Relaxed structures from a DFT study of these cases:
- an N vacancy with added 2 H near the interface of Si3N4 on Si(001)
- an N vacancy near the interface of Si3N4 on Si(001)

They can include metastable forms and reference structures, such as a clean host or a free molecule. Learned potentials proposed many of the starting structures, and made any amorphous part.

A periodic cell (H20N71Si163, charge +1), relaxed in r2SCAN:
254
Lattice="11.5491 0 0 0 11.5491 0 0.5542 0.4135 28.1478" pbc="T T T"
N 6.824 3.489 0.031
N 11.376 4.985 0.056
Si 6.541 8.913 0.059
N 6.544 10.603 0.134
H 0.071 5.956 0.211
N 4.008 3.907 0.462
N 4.147 0.208 0.582
Si 9.698 0.425 0.801
Si 9.915 4.513 0.972
Si 9.695 8.422 0.996
Si 2.448 3.44 1.137
Si 5.61 3.777 1.218
Si 2.799 7.72 1.336
Si 2.54 11.507 1.251
Si 5.637 11.396 1.42
Si 5.191 7.817 1.562
Si 9.963 2.347 2.217
Si 2.11 5.658 2.343
Si 9.761 6.353 2.374
Si 5.873 5.792 2.51
Si 9.617 10.185 2.486
Si 5.982 1.908 2.583
Si 2.158 9.633 2.591
Si 2.257 1.802 2.71
Si 5.71 9.668 2.94
Si 8.031 2.174 3.72
Si 0.179 6.064 3.704
Si 0.197 2.162 3.792
Si 7.865 6.052 3.771
Si 0.093 9.896 3.772
Si 3.956 5.781 3.889
Si 7.818 9.86 3.961
Si 4.138 1.948 4.056
Si 3.836 9.748 4.229
Si 0.191 4.127 5.117
Si 7.934 4.092 5.118
Si 0.171 7.941 5.146
Si 0.17 0.245 5.193
Si 7.898 0.292 5.22
Si 7.86 7.898 5.239
Si 4.051 3.946 5.307
Si 3.955 7.715 5.323
Si 4.006 0.144 5.492
Si 9.835 4.093 6.518
Si 9.817 0.22 6.591
Si 2.075 4.066 6.574
Si 6.029 4.066 6.562
Si 2.031 7.877 6.621
Si 5.941 7.875 6.597
Si 9.815 7.892 6.555
Si 2.019 0.241 6.688
Si 6.018 0.23 6.671
Si 9.828 2.189 7.914
Si 9.829 5.986 7.939
Si 9.824 9.819 7.937
Si 2.059 2.191 7.993
Si 5.993 2.185 7.977
Si 2.082 5.97 7.977
Si 5.992 5.975 7.956
Si 2.086 9.812 7.971
Si 5.991 9.809 7.957
Si 4.034 2.208 9.301
Si 7.927 2.2 9.31
Si 11.704 2.206 9.347
Si 4.053 6.017 9.299
Si 7.906 6.006 9.316
Si 11.729 5.986 9.339
Si 0.185 9.81 9.34
Si 4.047 9.846 9.292
Si 7.906 9.823 9.318
Si 4.053 0.245 10.606
Si 11.742 0.238 10.626
Si 7.92 0.251 10.616
Si 4.058 4.126 10.688
Si 7.903 4.113 10.706
Si 11.741 4.116 10.741
Si 4.068 7.936 10.689
Si 7.905 7.917 10.701
Si 11.752 7.89 10.727
Si 5.984 0.296 11.947
Si 9.835 0.208 11.979
Si 2.132 0.286 11.956
Si 5.971 4.125 12.078
Si 9.813 4.136 12.079
Si 2.158 4.172 12.069
Si 2.157 7.93 12.079
Si 9.814 7.894 12.074
Si 5.986 7.952 12.084
Si 9.848 2.142 13.289
Si 2.217 2.206 13.326
Si 2.11 9.936 13.322
Si 6.059 9.972 13.332
Si 5.949 2.161 13.391
Si 9.834 9.849 13.366
Si 2.189 6.046 13.542
Si 5.965 6.033 13.493
Si 9.789 6.026 13.516
Si 7.942 2.041 14.625
Si 11.813 2.216 14.564
Si 4.08 10.089 14.566
Si 11.756 9.88 14.725
Si 4.042 2.29 14.834
Si 11.751 6.099 14.833
Si 7.957 9.866 14.764
Si 7.847 5.962 14.91
Si 4.125 6.084 14.992
Si 11.726 0.354 15.947
Si 11.726 4.07 15.989
Si 4.149 8.296 15.975
Si 8.061 0.243 16.147
Si 4.094 0.325 16.141
Si 7.88 3.848 16.057
Si 7.812 7.966 16.182
Si 11.814 8.03 16.212
Si 4.126 4.101 16.438
Si 9.846 3.383 17.211
Si 2.022 11.547 17.299
Si 10.019 0.98 17.427
Si 9.767 8.375 17.383
Si 2.321 8.541 17.366
H 9.724 9.882 17.352
Si 6.097 11.724 17.411
Si 1.961 3.903 17.464
Si 5.916 8.569 17.491
Si 6.191 3.292 17.639
H 2.118 2.437 17.659
N 1.888 10.096 18.227
N 6.053 10.167 18.226
N 6.243 1.602 18.434
N 2.78 7.311 18.508
H 1.492 1.041 18.609
N 5.653 7.371 18.722
N 9.769 4.11 18.833
H 6.448 6.769 18.912
H 11.64 7.233 18.932
N 6.649 4.344 18.981
N 1.319 4.566 18.998
H 6.739 10.11 18.99
N 10.537 0.607 19.101
Si 4.206 6.785 19.401
N 4.019 5.058 19.462
Si 1.413 7.288 19.576
Si 8.22 4.031 19.689
Si 11.291 4.196 19.715
Si 9.701 8.593 19.721
Si 0.493 1.141 19.875
Si 1.153 10.033 19.856
N 11.037 9.674 19.977
Si 6.393 1.643 20.203
Si 5.368 4.247 20.213
N 8.585 9.928 20.23
Si 9.941 10.988 20.241
Si 2.471 4.894 20.301
N 11.821 2.686 20.454
N 1.85 8.71 20.505
N 7.812 2.548 20.58
N 5.083 2.647 20.7
N 1.354 11.487 20.826
N 1.761 6.324 20.888
H 3.931 10.197 20.856
N 9.143 7.594 21.038
N 8.403 4.925 21.146
N 4.206 7.109 21.196
N 10.968 4.918 21.272
H 5.895 8.406 21.34
N 5.961 0.484 21.479
H 10.002 11.716 21.514
Si 2.65 7.7 21.565
N 5.784 5.01 21.704
H 6.548 5.673 21.667
Si 9.595 6.021 21.739
Si 8.192 9.022 21.698
N 3.08 4.308 21.811
N 6.475 9.088 21.832
N 3.901 10.367 21.862
Si 11.198 3.289 21.959
Si 8.297 3.444 22
Si 4.862 1.721 22.144
Si 4.295 5.631 22.229
Si 2.564 11.434 22.238
N 3.14 1.509 22.322
Si 5.62 10.513 22.304
N 9.757 2.595 22.377
H 11.527 8.725 22.502
Si 2.49 3.036 22.818
H 11.027 11.328 22.869
N 11.273 7.897 23.032
N 0.801 2.909 23.128
N 2.402 8.047 23.133
N 8.895 9.406 23.278
N 9.319 6.293 23.469
N 7.998 3.693 23.712
N 5.407 1.971 23.802
N 2.047 10.79 23.81
N 8.191 0.843 23.872
Si 9.096 2.298 23.92
N 4.202 5.888 23.919
Si 1.085 7.375 23.917
Si 9.803 7.98 23.869
N 10.854 11.385 23.867
N 1.347 5.731 24.048
N 5.986 10.778 24.011
Si 9.18 10.973 24.205
H 4.39 7.862 24.301
Si 2.635 9.203 24.346
N 3.04 3.462 24.363
H 0.571 5.21 24.444
Si 6.553 0.822 24.452
Si 8.383 5.209 24.501
Si 2.8 5.145 24.732
N 4.266 8.776 24.726
Si 11.984 2.682 24.791
Si 0.765 11.475 24.814
N 7.041 6.21 24.884
Si 5.484 5.572 25.019
N 10.286 2.422 25.063
Si 4.433 2.733 25.061
N 1.367 8.372 25.324
Si 5.531 9.718 25.309
N 1.275 1.43 25.526
N 10.085 8.329 25.584
N 11.943 4.031 25.846
N 5.206 4.074 25.782
N 8.785 10.767 25.883
N 9.096 4.767 26.03
N 6.557 0.961 26.191
Si 10.317 3.631 26.249
N 11.9 10.648 26.191
N 3.899 1.672 26.308
N 6.963 8.777 26.288
Si 11.647 8.973 26.295
Si 6.762 7.011 26.44
Si 8.8 9.155 26.38
N 2.791 5.294 26.466
N 5.183 6.459 26.558
N 4.738 10.53 26.552
Si 2.282 1.669 26.941
Si 5.019 0.592 27.011
H 4.033 9.989 27.035
Si 7.987 11.892 27.039
Si 1.391 4.527 27.127
Si 4.416 5.013 27.062
H 10.349 3.197 27.643
Si 8.57 5.015 27.687
N 7.795 6.524 27.674
N 9.028 1.294 27.888
N 2.033 3.145 27.924
Si 11.992 11.023 27.862
N 2.024 11.85 28.014
H 7.703 2.931 28.126
H 8.364 7.257 28.088
H 2.979 8.328 28.052
N 8.819 8.948 28.089
N 11.589 9.187 28.061

A periodic cell (H20N71Si163, charge +1), relaxed in r2SCAN:
254
Lattice="11.5491 0 0 0 11.5491 0 0.5542 0.4135 28.1478" pbc="T T T"
N 6.838 3.49 0.036
N 11.386 4.988 0.066
Si 6.555 8.913 0.074
H 0.098 5.951 0.243
N 6.558 10.602 0.151
N 4.021 3.907 0.467
N 4.154 0.196 0.583
Si 9.706 0.431 0.809
Si 9.92 4.52 0.975
Si 9.711 8.425 1.015
Si 2.461 3.439 1.142
Si 5.622 3.776 1.22
Si 2.801 7.72 1.333
Si 2.547 11.502 1.253
Si 5.641 11.393 1.427
Si 5.191 7.816 1.564
Si 9.966 2.352 2.217
Si 2.114 5.657 2.338
Si 9.764 6.356 2.378
Si 5.874 5.792 2.509
Si 9.618 10.194 2.492
Si 5.984 1.905 2.583
Si 2.156 9.63 2.589
Si 2.261 1.797 2.708
Si 5.707 9.665 2.944
Si 8.031 2.172 3.717
Si 0.181 6.061 3.697
Si 0.198 2.158 3.784
Si 7.863 6.052 3.768
Si 0.091 9.898 3.767
Si 3.955 5.78 3.884
Si 7.815 9.861 3.96
Si 4.139 1.944 4.055
Si 3.831 9.746 4.229
Si 0.183 4.122 5.1
Si 7.926 4.09 5.109
Si 0.161 7.942 5.129
Si 0.161 0.244 5.186
Si 7.889 0.293 5.218
Si 7.851 7.898 5.233
Si 4.043 3.943 5.299
Si 3.947 7.712 5.317
Si 3.999 0.142 5.491
Si 9.829 4.085 6.499
Si 9.807 7.89 6.541
Si 9.808 0.216 6.585
Si 2.06 4.061 6.553
Si 6.019 4.064 6.551
Si 2.014 7.88 6.599
Si 5.932 7.872 6.59
Si 2.006 0.24 6.677
Si 6.01 0.229 6.671
Si 9.815 2.187 7.901
Si 2.052 5.969 7.938
Si 5.977 5.97 7.946
Si 9.82 5.979 7.911
Si 9.808 9.812 7.927
Si 2.037 2.191 7.976
Si 5.977 2.187 7.971
Si 2.062 9.809 7.953
Si 5.977 9.804 7.952
Si 4.007 2.211 9.28
Si 7.915 2.201 9.298
Si 11.687 2.202 9.335
Si 4.009 6.017 9.253
Si 7.906 5.994 9.287
Si 11.713 5.982 9.313
Si 4.019 9.841 9.268
Si 7.892 9.811 9.313
Si 11.714 9.805 9.329
Si 4.018 0.242 10.574
Si 11.718 0.233 10.613
Si 7.905 0.25 10.596
Si 4.001 4.141 10.649
Si 4.023 7.92 10.648
Si 7.893 4.117 10.693
Si 11.718 4.119 10.72
Si 7.901 7.888 10.681
Si 11.73 7.878 10.706
Si 2.107 0.271 11.94
Si 5.952 0.284 11.897
Si 9.814 0.209 11.971
Si 5.918 4.155 12.001
Si 5.947 7.901 12.009
Si 9.808 4.145 12.073
Si 2.117 4.165 12.064
Si 2.126 7.927 12.061
Si 9.808 7.896 12.069
Si 6.035 9.905 13.212
Si 2.161 2.19 13.314
Si 5.873 2.202 13.27
Si 9.83 2.15 13.28
Si 2.083 9.924 13.313
Si 9.837 9.853 13.361
Si 2.141 6.046 13.535
Si 5.909 6.016 13.471
Si 9.767 6.031 13.523
Si 7.838 2.119 14.481
Si 4.106 10.014 14.472
Si 11.784 2.151 14.605
Si 7.89 9.816 14.654
Si 11.743 9.935 14.748
Si 4.02 2.228 14.768
Si 7.794 5.978 14.879
Si 11.731 6.161 14.865
Si 4.059 6.056 14.997
Si 7.924 0.269 15.862
Si 7.809 3.869 16.002
Si 11.653 4.067 15.959
Si 4.125 8.279 15.959
Si 4.15 11.779 15.999
Si 11.788 0.339 16.093
Si 7.782 7.966 16.156
Si 11.787 8.114 16.261
Si 4.104 3.982 16.439
Si 9.759 0.971 17.137
Si 9.769 3.383 17.15
H 9.569 9.949 17.22
Si 2.244 11.672 17.341
Si 6.115 11.733 17.337
Si 1.893 4.103 17.418
Si 9.701 8.463 17.391
Si 2.341 8.629 17.387
Si 5.9 8.57 17.464
Si 6.178 3.269 17.634
N 6.115 10.18 18.161
H 2.466 1.29 18.261
N 2.139 10.18 18.275
N 6.243 1.596 18.409
N 2.725 7.326 18.5
N 5.603 7.4 18.722
N 9.348 0.632 18.777
N 9.734 4.035 18.819
H 0.456 0.777 18.917
H 11.565 7.142 18.895
H 6.816 10.14 18.909
N 6.621 4.345 18.962
N 1.309 4.403 19.003
H 6.412 6.838 18.972
H 8.902 1.428 19.23
N 3.985 5.054 19.439
Si 4.154 6.795 19.394
Si 1.333 7.296 19.544
N 11.107 9.911 19.57
Si 8.187 4.059 19.686
Si 11.237 4.094 19.739
Si 9.785 8.758 19.746
Si 1.256 10.127 19.808
Si 10.009 11.215 20.024
Si 6.378 1.643 20.194
Si 5.339 4.25 20.197
Si 2.462 4.861 20.307
Si 11.844 0.988 20.391
N 1.666 8.687 20.517
N 8.803 10.07 20.484
N 7.789 2.583 20.589
N 11.78 2.666 20.562
N 5.074 2.648 20.701
N 1.714 6.292 20.825
H 3.988 10.229 20.894
N 9.274 7.67 21.042
N 1.53 11.427 20.966
N 8.391 4.973 21.133
N 4.137 7.115 21.179
H 6.054 8.474 21.23
N 10.949 4.929 21.258
N 5.984 0.493 21.484
Si 2.567 7.69 21.542
H 6.523 5.703 21.63
N 5.757 5.041 21.67
Si 9.611 6.062 21.719
N 3.066 4.306 21.82
N 6.583 9.099 21.835
Si 8.314 9.07 21.782
N 3.982 10.332 21.911
Si 11.187 3.348 22.025
Si 8.285 3.489 22.007
Si 4.888 1.726 22.165
Si 4.274 5.655 22.224
Si 5.692 10.504 22.313
Si 2.658 11.398 22.316
N 3.182 1.502 22.393
N 9.739 2.631 22.397
H 11.564 8.767 22.616
Si 2.502 3.025 22.844
H 11.033 11.376 22.854
N 11.298 7.912 23.093
N 2.404 8.04 23.13
N 0.805 2.926 23.167
N 8.927 9.398 23.386
N 9.33 6.305 23.463
N 7.979 3.719 23.72
N 5.449 1.975 23.819
N 8.219 0.843 23.896
Si 9.082 2.321 23.935
N 4.213 5.889 23.919
Si 9.831 7.97 23.93
N 2.123 10.771 23.885
N 10.892 11.397 23.861
Si 1.109 7.369 23.957
N 6.034 10.769 24.021
N 1.36 5.722 24.063
H 4.455 7.86 24.257
Si 9.223 10.984 24.251
N 3.065 3.465 24.377
Si 2.68 9.174 24.37
Si 6.58 0.816 24.469
H 0.593 5.205 24.485
Si 8.386 5.23 24.503
Si 2.818 5.143 24.744
N 4.314 8.752 24.721
Si 11.981 2.675 24.82
Si 0.805 11.461 24.825
N 7.049 6.233 24.889
Si 5.495 5.583 25.023
N 10.279 2.436 25.075
Si 4.46 2.735 25.071
Si 5.564 9.709 25.313
N 1.415 8.352 25.365
N 1.284 1.426 25.54
N 10.119 8.303 25.641
N 5.223 4.083 25.79
N 11.948 4.029 25.867
N 8.826 10.772 25.922
N 9.103 4.79 26.03
N 6.574 0.952 26.206
N 11.907 10.637 26.196
N 3.918 1.671 26.313
Si 10.317 3.648 26.259
N 6.989 8.784 26.303
Si 11.684 8.959 26.326
Si 8.829 9.155 26.408
N 2.804 5.296 26.477
Si 6.771 7.021 26.45
N 4.751 10.52 26.545
N 5.192 6.466 26.565
Si 2.3 1.67 26.947
Si 5.031 0.581 27.014
H 4.052 9.974 27.032
Si 1.404 4.528 27.14
Si 4.43 5.018 27.069
Si 8.003 11.893 27.062
H 10.33 3.206 27.65
Si 8.576 5.024 27.693
N 7.797 6.529 27.688
N 9.03 1.31 27.909
N 2.049 3.144 27.929
Si 12 11.027 27.867
H 2.986 8.329 28.048
N 2.034 11.85 28.015
H 7.726 2.933 28.137
H 8.37 7.26 28.101
N 8.832 8.946 28.115
N 11.612 9.195 28.087

A periodic cell (H20N71Si163, net moment 1 μB), relaxed in r2SCAN:
254
Lattice="11.5491 0 0 0 11.5491 0 0.5542 0.4135 28.1478" pbc="T T T"
N 6.843 3.517 0.025
Si 6.554 8.937 0.049
N 11.386 5.008 0.076
N 6.553 10.626 0.127
H 0.086 5.977 0.239
N 4.023 3.918 0.464
N 4.153 0.216 0.576
Si 9.706 0.443 0.798
Si 9.915 4.542 0.978
Si 9.706 8.449 0.983
Si 2.463 3.449 1.141
Si 5.626 3.789 1.213
Si 2.545 11.512 1.242
Si 2.81 7.721 1.328
Si 5.643 11.408 1.414
Si 5.204 7.828 1.552
Si 9.963 2.36 2.215
Si 2.119 5.661 2.342
Si 9.764 6.376 2.377
Si 5.879 5.801 2.508
Si 9.623 10.197 2.486
Si 5.988 1.913 2.577
Si 2.162 9.633 2.58
Si 2.262 1.802 2.705
Si 5.714 9.674 2.933
Si 8.033 2.166 3.721
Si 0.183 6.06 3.701
Si 0.199 2.153 3.785
Si 7.868 6.05 3.772
Si 0.097 9.886 3.766
Si 3.962 5.775 3.888
Si 7.821 9.851 3.957
Si 4.143 1.938 4.053
Si 3.839 9.738 4.223
Si 0.189 4.114 5.108
Si 7.931 4.083 5.117
Si 0.171 7.932 5.142
Si 0.168 0.231 5.187
Si 7.895 0.278 5.221
Si 7.855 7.889 5.242
Si 4.05 3.934 5.304
Si 3.953 7.705 5.322
Si 4.005 0.131 5.488
Si 9.835 4.068 6.511
Si 9.816 0.195 6.589
Si 2.068 4.043 6.566
Si 6.025 4.045 6.563
Si 2.026 7.858 6.616
Si 5.936 7.852 6.604
Si 9.814 7.872 6.552
Si 2.015 0.217 6.683
Si 6.013 0.204 6.674
Si 9.824 2.162 7.91
Si 9.828 5.958 7.929
Si 9.818 9.792 7.939
Si 2.047 2.165 7.985
Si 5.985 2.159 7.977
Si 2.067 5.945 7.965
Si 5.983 5.947 7.965
Si 2.075 9.787 7.97
Si 5.979 9.783 7.965
Si 4.019 2.171 9.293
Si 7.923 2.164 9.306
Si 11.696 2.168 9.347
Si 4.025 5.978 9.293
Si 7.913 5.965 9.31
Si 11.721 5.95 9.336
Si 4.029 9.805 9.298
Si 7.898 9.784 9.319
Si 11.725 9.775 9.344
Si 4.03 0.209 10.602
Si 7.913 0.214 10.613
Si 11.729 0.2 10.632
Si 4.019 4.084 10.68
Si 7.902 4.072 10.705
Si 11.728 4.078 10.739
Si 11.74 7.849 10.73
Si 4.037 7.884 10.691
Si 7.907 7.868 10.696
Si 5.967 0.246 11.928
Si 2.117 0.237 11.967
Si 5.943 4.085 12.037
Si 9.822 11.711 11.988
Si 2.127 4.104 12.088
Si 9.811 4.084 12.088
Si 2.13 7.878 12.101
Si 5.974 7.866 12.052
Si 9.81 7.863 12.087
Si 5.906 2.137 13.34
Si 9.846 2.088 13.309
Si 2.094 9.889 13.339
Si 6.05 9.879 13.262
Si 2.163 2.138 13.364
Si 9.852 9.814 13.395
Si 5.93 5.956 13.489
Si 9.771 5.98 13.514
Si 2.152 5.977 13.559
Si 4.109 9.999 14.515
Si 7.885 2.015 14.56
Si 11.775 2.091 14.656
Si 7.914 9.78 14.711
Si 4.032 2.222 14.813
Si 11.763 9.887 14.787
Si 7.82 5.875 14.896
Si 11.712 6.035 14.856
Si 4.093 6 15.008
Si 11.649 3.989 16.01
Si 4.137 8.226 15.957
Si 7.978 11.745 16.009
Si 4.13 11.774 16.045
Si 7.864 3.765 16.067
Si 7.775 7.881 16.145
Si 11.776 0.289 16.167
Si 11.827 7.989 16.206
Si 4.063 3.998 16.459
H 9.623 9.787 17.174
Si 9.8 3.22 17.276
Si 9.747 8.293 17.302
Si 9.806 0.748 17.434
Si 2.339 8.524 17.378
Si 2.234 11.574 17.417
Si 6.092 11.694 17.377
Si 1.869 3.838 17.491
Si 5.904 8.527 17.469
Si 6.166 3.25 17.638
H 1.833 2.395 17.787
N 2.095 10.046 18.245
N 6.084 10.129 18.183
N 6.257 1.566 18.441
N 2.733 7.309 18.549
H 2.506 0.938 18.551
N 5.627 7.358 18.73
H 6.379 6.682 18.84
N 9.76 4.05 18.857
H 11.556 7.173 18.948
H 6.818 10.071 18.904
N 6.63 4.332 18.965
N 1.287 4.605 18.996
Si 4.165 6.793 19.412
N 3.996 5.062 19.462
N 11.07 9.876 19.51
Si 1.334 7.272 19.584
Si 9.79 8.652 19.61
Si 9.831 11.113 19.58
Si 8.206 4.062 19.689
Si 11.29 4.194 19.733
Si 1.208 10.106 19.778
N 8.634 9.945 20.076
Si 6.396 1.666 20.211
Si 5.348 4.263 20.204
Si 11.892 1.086 20.337
Si 2.448 4.896 20.302
N 1.632 8.699 20.546
N 7.796 2.61 20.631
N 11.872 2.767 20.567
N 5.08 2.666 20.705
N 10.324 0.561 20.863
N 1.736 6.322 20.897
H 3.98 10.234 20.88
N 1.506 11.446 20.902
N 9.29 7.701 20.996
H 9.72 1.338 21.134
N 8.379 5.03 21.112
H 6.076 8.605 21.08
N 4.155 7.143 21.189
N 10.953 5.008 21.259
N 5.982 0.519 21.495
Si 2.583 7.726 21.55
H 6.5 5.754 21.614
Si 8.31 9.137 21.605
N 5.767 5.058 21.683
Si 9.605 6.107 21.697
N 3.071 4.325 21.822
N 6.585 9.152 21.774
N 3.971 10.359 21.894
Si 11.212 3.439 22.017
Si 8.249 3.58 22.021
Si 4.87 1.748 22.155
Si 4.271 5.673 22.219
Si 5.687 10.532 22.299
Si 2.635 11.42 22.277
N 3.16 1.522 22.375
N 9.74 2.788 22.418
H 11.583 8.739 22.483
Si 2.495 3.054 22.837
H 10.994 11.482 22.821
N 11.304 7.95 23.055
N 2.414 8.069 23.138
N 0.799 2.972 23.175
N 8.947 9.498 23.228
N 9.299 6.377 23.433
N 7.946 3.785 23.739
N 5.427 2.001 23.812
Si 9.814 8.055 23.837
N 10.883 11.47 23.837
N 8.208 0.915 23.859
Si 9.068 2.397 23.931
N 4.206 5.914 23.92
Si 1.101 7.405 23.936
N 2.104 10.805 23.86
N 6.039 10.793 24.008
N 1.349 5.759 24.075
Si 9.216 11.045 24.179
H 4.436 7.897 24.256
Si 6.574 0.852 24.445
N 3.057 3.491 24.376
Si 2.665 9.213 24.361
H 0.581 5.247 24.499
Si 8.381 5.303 24.493
Si 2.81 5.17 24.74
N 4.299 8.787 24.725
Si 11.967 2.709 24.82
Si 0.786 11.502 24.797
N 7.033 6.282 24.891
Si 5.487 5.612 25.02
N 10.261 2.483 25.079
Si 4.451 2.765 25.065
N 1.395 8.389 25.349
Si 5.555 9.744 25.301
N 1.273 1.459 25.535
N 10.089 8.37 25.564
N 5.223 4.109 25.787
N 11.942 4.058 25.878
N 8.794 10.81 25.857
N 9.109 4.861 26.022
N 6.568 0.989 26.189
N 11.885 10.678 26.172
N 3.911 1.704 26.313
Si 10.306 3.701 26.252
N 6.974 8.817 26.292
Si 11.656 9.001 26.282
Si 8.812 9.2 26.361
N 2.801 5.313 26.479
Si 6.757 7.053 26.451
N 4.747 10.557 26.534
N 5.183 6.489 26.572
Si 2.292 1.694 26.939
Si 5.029 0.615 27.003
H 4.038 10.016 27.012
Si 7.997 11.919 27.03
Si 1.403 4.55 27.145
Si 4.427 5.036 27.067
H 10.283 3.245 27.64
Si 8.574 5.065 27.687
N 7.782 6.564 27.694
Si 11.995 11.048 27.844
N 9.034 1.313 27.892
N 2.042 3.162 27.934
H 2.985 8.324 28.045
N 2.031 11.865 28.002
H 7.733 2.962 28.117
H 8.374 7.296 28.079
N 8.835 8.983 28.073
N 11.6 9.215 28.05
